Relaxed surfaces of HfScAu4 (P4/mmm)

Miller indices refer to the conventional cell with roughly a = 3.5 Å, c = 8.7 Å. A slab's termination, or an adsorbate's site, needn't be the most stable one. Unless it was free, the lattice is the bulk crystal's, which may come from another functional.

A (110) slab (20 Au, 5 Hf and 5 Sc atoms), relaxed in r2SCAN:
30
Lattice="5.022 0 0 0 8.7097 0 0 0 25.044" pbc="T T F"
Au 2.511 1.429 7.547
Au 0 2.912 7.46
Sc 2.511 4.355 7.451
Au 0 5.797 7.46
Au 2.511 7.281 7.547
Hf 0 0 7.575
Sc 0 4.355 9.946
Hf 2.511 0 9.972
Au 0 1.433 10.034
Au 2.511 2.941 10.027
Au 2.511 5.769 10.027
Au 0 7.277 10.034
Hf 0 0 12.522
Au 2.511 1.432 12.522
Au 0 2.929 12.522
Sc 2.511 4.355 12.522
Au 0 5.781 12.522
Au 2.511 7.277 12.522
Au 0 1.433 15.01
Au 2.511 2.941 15.017
Au 2.511 5.769 15.017
Au 0 7.277 15.01
Hf 2.511 0 15.072
Sc 0 4.355 15.098
Hf 0 0 17.469
Au 2.511 1.429 17.497
Au 2.511 7.281 17.497
Au 0 2.912 17.584
Sc 2.511 4.355 17.593
Au 0 5.797 17.584

A (111) slab (20 Au, 5 Hf and 5 Sc atoms), relaxed in r2SCAN with the first 12 atoms held:
30
Lattice="5.022 0 0 2.511 9.0644 0 0 0 26.6544" pbc="T T F"
Au 5.022 6.29 11.119
Hf 2.511 7.673 11.517
Au 5.022 9.056 11.916
Au 5.022 1.412 12.325
Sc 2.511 2.793 12.724
Au 5.022 4.175 13.122
Au 2.511 5.594 13.531
Hf 5.022 6.978 13.93
Au 2.511 8.361 14.329
Au 2.511 0.716 14.738
Sc 5.022 2.098 15.136
Au 2.511 3.479 15.535
Au 5.022 2.871 7.771
Sc 2.511 4.283 7.952
Au 5.022 5.682 8.197
Au 2.511 6.978 8.765
Hf 5.022 8.346 9.163
Au 5.022 0.631 9.481
Au 2.511 2.092 9.684
Sc 5.022 3.478 10.328
Au 2.511 4.813 10.729
Au 5.022 4.952 15.9
Hf 2.511 6.311 16.343
Au 5.022 7.685 16.916
Au 5.022 0.086 17.186
Sc 2.511 1.416 17.569
Au 5.022 2.791 17.961
Au 2.511 4.164 18.381
Hf 5.022 5.505 18.617
Au 2.511 6.946 18.926

A (112) slab (20 Au, 5 Hf and 5 Sc atoms), relaxed in r2SCAN:
30
Lattice="5.022 0 0 0 10.0538 0 0 0 25.1393" pbc="T T F"
Au 0 2.499 7.74
Au 0 7.533 7.674
Sc 2.511 3.818 8.279
Hf 2.511 8.841 8.371
Au 0 0.007 8.874
Au 0 5.046 8.881
Au 2.511 1.336 9.531
Au 2.511 6.34 9.557
Sc 0 2.511 10.405
Hf 0 7.538 10.375
Au 2.511 3.782 11.093
Au 2.511 8.79 11.136
Au 0 0.019 11.863
Au 0 5.043 11.86
Sc 2.511 1.264 12.57
Hf 2.511 6.291 12.57
Au 0 2.509 13.276
Au 0 7.539 13.28
Au 2.511 3.791 14.003
Au 2.511 8.8 14.047
Sc 0 0.017 14.734
Hf 0 5.043 14.765
Au 2.511 1.192 15.608
Au 2.511 6.242 15.582
Au 0 2.521 16.265
Au 0 7.535 16.258
Hf 2.511 3.74 16.768
Sc 2.511 8.764 16.86
Au 0 0.029 17.4
Au 0 5.049 17.466

A (210) slab (56 Au, 14 Hf and 14 Sc atoms), relaxed in r2SCAN:
84
Lattice="8.7097 0 0 0 15.881 0 0 0 26.1167" pbc="T T F"
Au 1.229 8.431 7.532
Au 1.219 0.561 7.63
Sc 4.298 8.423 7.654
Au 2.98 14.197 8.328
Au 5.797 14.172 8.329
Au 2.907 6.198 8.369
Au 5.837 6.262 8.384
Hf 8.702 6.23 8.481
Hf 8.704 14.218 8.511
Sc 4.367 3.944 9.122
Au 1.429 11.905 9.136
Sc 4.38 11.924 9.141
Au 7.282 11.866 9.126
Au 1.427 3.924 9.164
Au 7.271 3.921 9.195
Au 5.827 9.491 9.623
Hf 8.706 9.53 9.695
Au 2.925 9.557 9.727
Au 2.949 1.591 9.817
Au 5.786 1.576 9.816
Hf 8.695 1.591 9.794
Sc 4.366 15.101 10.608
Sc 4.356 7.141 10.68
Au 1.446 7.165 10.738
Au 7.292 7.206 10.686
Au 7.277 15.134 10.671
Au 1.458 15.075 10.756
Hf 0.001 4.756 11.495
Hf 0 12.669 11.477
Au 2.952 12.685 11.536
Au 2.936 4.776 11.56
Au 5.781 4.804 11.569
Au 5.791 12.717 11.553
Sc 4.357 2.346 12.196
Au 1.414 2.365 12.215
Au 1.424 10.284 12.179
Sc 4.363 10.286 12.187
Au 7.272 10.277 12.19
Au 7.28 2.37 12.272
Au 5.784 7.935 13.038
Au 5.774 15.874 13.041
Hf 0 0 13.058
Au 2.935 0.007 13.076
Hf 0 7.94 13.058
Au 2.925 7.946 13.079
Au 1.43 13.511 13.845
Au 1.438 5.604 13.926
Sc 4.347 5.595 13.93
Au 7.286 5.597 13.938
Sc 4.353 13.535 13.92
Au 7.296 13.516 13.901
Au 2.929 11.077 14.547
Hf 0 3.212 14.64
Au 2.919 3.164 14.564
Au 5.758 3.196 14.581
Au 5.774 11.105 14.556
Hf 8.708 11.125 14.621
Au 1.432 0.746 15.446
Au 7.252 0.806 15.361
Au 1.418 8.675 15.431
Sc 4.354 8.739 15.436
Au 7.264 8.716 15.378
Sc 4.344 0.78 15.508
Hf 0.014 14.29 16.322
Au 2.923 14.305 16.3
Au 5.761 14.29 16.3
Au 5.785 6.324 16.389
Hf 0.004 6.351 16.421
Au 2.882 6.39 16.494
Au 1.439 11.96 16.922
Au 1.428 4.014 16.991
Sc 4.33 3.957 16.976
Au 7.281 3.976 16.981
Sc 4.343 11.937 16.995
Au 7.283 11.957 16.953
Hf 0.006 1.662 17.605
Hf 0.007 9.651 17.636
Au 2.873 9.619 17.733
Au 5.802 9.683 17.747
Au 2.912 1.709 17.788
Au 5.73 1.684 17.788
Sc 4.412 7.458 18.462
Au 7.491 15.32 18.487
Au 7.481 7.45 18.584
